Relaxed structures from a DFT study of a regular O atom near the interface of amorphous HfO2 on amorphous In2O3

They can include metastable forms and reference structures, such as a clean host or a free molecule. Learned potentials proposed many of the starting structures, and made any amorphous part.

A reaction's end (HHf40In52O158, charge +1), relaxed in HSE06:
251
Lattice="11 0 0 0 11 0 0 0 26.2338" pbc="T T T"
O 10.905 9.496 0.027
Hf 5.356 5.707 0.233
Hf 7.712 8.168 0.213
O 5.786 9.531 0.246
O 9.505 7.208 0.315
O 10.899 4.533 0.419
O 1.065 0.877 0.55
O 3.666 6.651 0.458
In 9.828 0.206 0.591
O 7.753 0.818 0.681
In 1.665 5.705 0.684
H 5.837 2.984 0.913
O 2.635 3.706 0.986
O 2.731 9.733 1.133
In 5.74 0.421 1.31
In 0.71 2.887 1.413
In 4.257 8.392 1.437
O 3.771 1.326 1.631
O 6.345 7.317 1.592
O 8.664 9.369 1.67
O 6.009 2.557 1.77
O 9.896 1.908 1.901
In 8.075 2.972 1.9
In 10.688 8.372 1.915
O 5.246 4.938 2.095
O 1.425 7.251 2.164
In 2.089 0.199 2.46
In 4.045 3.234 2.644
O 0.893 4.756 2.887
O 8.143 4.776 3.056
O 0.178 10.206 3.106
O 5.784 10.452 3.171
O 1.298 1.969 3.296
In 7.525 9.31 3.343
In 6.358 6.094 3.4
O 4.187 7.642 3.439
In 10.077 5.413 3.603
O 9.95 7.496 3.735
O 7.952 2.029 3.825
In 2.293 6.475 3.849
In 10.123 1.367 3.922
O 3.334 4.545 4.21
O 7.127 7.683 4.447
O 4.527 2.119 4.478
O 2.657 10.591 4.531
In 6.333 0.911 4.702
O 10.208 3.368 4.659
In 1.389 3.613 4.654
O 8.022 10.533 4.934
In 4.137 9.052 4.981
In 0.76 9.642 5.073
In 8.105 3.71 5.223
O 6.311 5.098 5.354
O 2.183 8.047 5.352
O 1.124 5.587 5.556
In 8.902 7.544 5.636
O 10.68 0.509 5.703
O 9.171 5.505 5.654
In 4.717 3.802 5.753
In 3.203 0.927 6.111
O 5.064 10.733 6.11
O 6.776 2.42 6.222
O 1.823 2.546 6.367
O 10.34 8.896 6.464
O 4.603 7.996 6.742
In 9.016 10.556 6.723
In 10.667 4.954 7.045
In 2.541 6.722 7.034
O 4.129 5.262 7.199
In 5.974 6.376 7.212
O 7.568 7.875 7.192
O 4.231 2.419 7.372
O 9.776 3.099 7.546
In 0.352 1.604 7.564
O 1.906 10.947 7.607
In 6.027 1.468 7.893
In 5.737 9.38 7.981
O 7.389 10.813 8.04
O 1.541 5.019 8.129
O 10.057 6.444 8.346
O 10.152 0.094 8.429
In 2.979 3.645 8.542
O 7.271 5.152 8.61
O 1.651 7.695 8.599
In 0.379 9.292 8.634
O 4.711 0.039 8.96
In 8.263 7.171 9.098
O 5.955 7.644 9.131
O 1.554 2.193 9.371
In 8.745 3.492 9.377
In 2.679 0.369 9.612
O 6.639 2.386 9.638
In 0.689 6.055 9.73
O 9.568 8.86 9.707
In 8.629 10.797 10.026
O 4.076 4.225 10.146
O 10.447 4.391 10.091
In 6.068 4.472 10.203
O 1.412 9.975 10.441
O 9.347 1.792 10.647
O 6.679 9.987 10.703
In 5.612 0.784 10.875
In 0.393 2.895 11.118
O 7.942 7.296 11.19
In 5.704 7.981 11.188
O 3.647 1.115 11.341
O 7.849 4.232 11.327
O 3.603 7.421 11.277
O 1.7 4.739 11.547
O 0.487 7.159 11.452
O 5.762 5.882 11.741
In 9.711 8.254 11.823
In 2.025 8.587 11.868
In 3.682 5.405 11.964
O 9.042 10.256 12.083
In 8.308 2.558 12.449
O 6.795 1.119 12.485
O 1.003 1.589 12.732
In 7.708 5.849 12.733
O 10.265 3.668 12.898
In 0.253 5.499 12.953
In 3.087 2.197 13.053
O 4.463 3.686 13.108
O 5.847 8.706 13.174
O 0.225 9.049 13.295
In 7.242 10.232 13.29
In 10.525 10.988 13.322
O 9.533 6.773 13.394
O 3.131 9.074 13.554
O 9.311 1.547 14.02
O 7.218 3.425 14.174
O 1.629 3.929 14.242
O 4.011 6.075 14.165
O 3.687 0.988 14.613
Hf 0.16 2.651 14.61
O 6.773 5.969 14.565
O 0.814 6.428 14.74
Hf 4.531 8.088 14.717
O 8.762 9.263 14.697
Hf 5.434 4.3 14.797
In 2.277 10.414 14.848
O 0.549 0.54 15.127
Hf 10.476 8.015 15.13
O 6.939 0.339 15.168
Hf 2.465 5.494 15.523
Hf 7.981 2.191 15.631
O 9.712 3.613 15.669
O 1.227 8.822 15.739
O 6.191 8.38 15.818
O 3.637 3.849 15.932
O 3.892 9.741 16.089
Hf 4.963 0.609 16.208
O 5.941 2.584 16.275
O 9.264 6.512 16.273
O 3.366 7.184 16.324
Hf 7.184 6.812 16.43
Hf 8.123 10.054 16.503
O 9.187 0.805 16.596
O 0.937 2.44 16.608
O 5.746 5.334 16.689
O 10.069 9.318 16.91
Hf 9.425 4.725 17.299
Hf 0.141 0.757 17.395
O 1.8 5.052 17.383
Hf 2.308 8.513 17.401
O 8.071 3.219 17.484
O 6.284 10.684 17.477
O 3.698 1.154 17.633
Hf 2.619 3.112 17.647
O 7.831 8.342 17.768
O 1.564 10.4 17.883
Hf 6.272 3.972 17.997
O 7.671 5.599 18.249
O 0.705 7.472 18.158
O 4.441 3.424 18.569
O 10.656 4.431 18.784
Hf 9.95 8.586 18.82
O 8.514 10.338 18.819
O 10.132 1.52 19.033
O 1.543 1.656 18.95
Hf 6.598 9.637 19.119
O 3.199 9.006 19.236
Hf 2.957 0.126 19.378
Hf 1.254 5.805 19.373
O 5.857 7.814 19.448
O 2.173 3.87 19.643
O 3.188 6.241 19.629
O 9.092 7.146 19.906
O 5 10.707 19.895
Hf 0.284 2.901 20.119
O 6.171 4.443 20.093
Hf 7.171 6.373 20.229
O 10.537 9.854 20.256
Hf 8.988 0.557 20.416
Hf 4.13 3.644 20.533
O 7.251 1.761 20.599
Hf 4.051 7.639 20.579
O 0.545 7.386 20.679
O 3.699 1.672 20.798
O 7.216 10.206 21.048
O 0.326 4.88 21.177
O 1.971 10.7 21.223
O 9.646 2.429 21.323
O 8.45 5.106 21.318
Hf 5.665 0.739 21.516
O 5.506 6.603 21.586
Hf 7.468 3.454 21.824
Hf 9.934 6.502 21.836
Hf 0.882 9.054 21.76
O 1.142 2.433 21.989
O 3.263 4.683 22.009
O 7.831 7.563 21.992
O 5.414 2.811 22.147
O 2.812 7.993 22.131
O 9.364 0.072 22.359
O 10.036 8.483 22.651
O 4.3 10.892 22.716
Hf 2.536 1.039 22.795
Hf 8.068 9.517 22.867
Hf 1.361 4.426 23
Hf 10.295 1.728 23.246
O 6.499 4.715 23.246
O 0.629 6.398 23.235
Hf 6.576 6.739 23.412
O 6.825 0.259 23.497
O 8.279 2.713 23.471
Hf 4.476 4.347 23.654
O 6.19 8.774 23.659
O 0.88 0.528 23.799
O 3.045 2.787 23.834
O 9.171 6.258 23.903
O 1.155 8.963 23.869
O 10.814 3.592 23.984
Hf 2.636 7.266 24.116
O 4.665 6.356 24.175
O 2.539 5.191 24.476
Hf 5.049 10.271 24.527
Hf 10.46 7.841 24.705
O 8.593 9.004 24.802
O 3.181 0.427 24.862
O 3.508 8.927 24.934
O 9.425 1.05 24.975
Hf 7.496 1.676 25.031
In 9.431 4.656 25.206
O 5.504 1.149 25.509
O 6.927 6.551 25.47
Hf 1.78 10.133 25.523
O 4.961 3.908 25.62
O 1.208 7.269 25.63
In 3.51 2.233 25.886
O 7.957 3.495 26.084
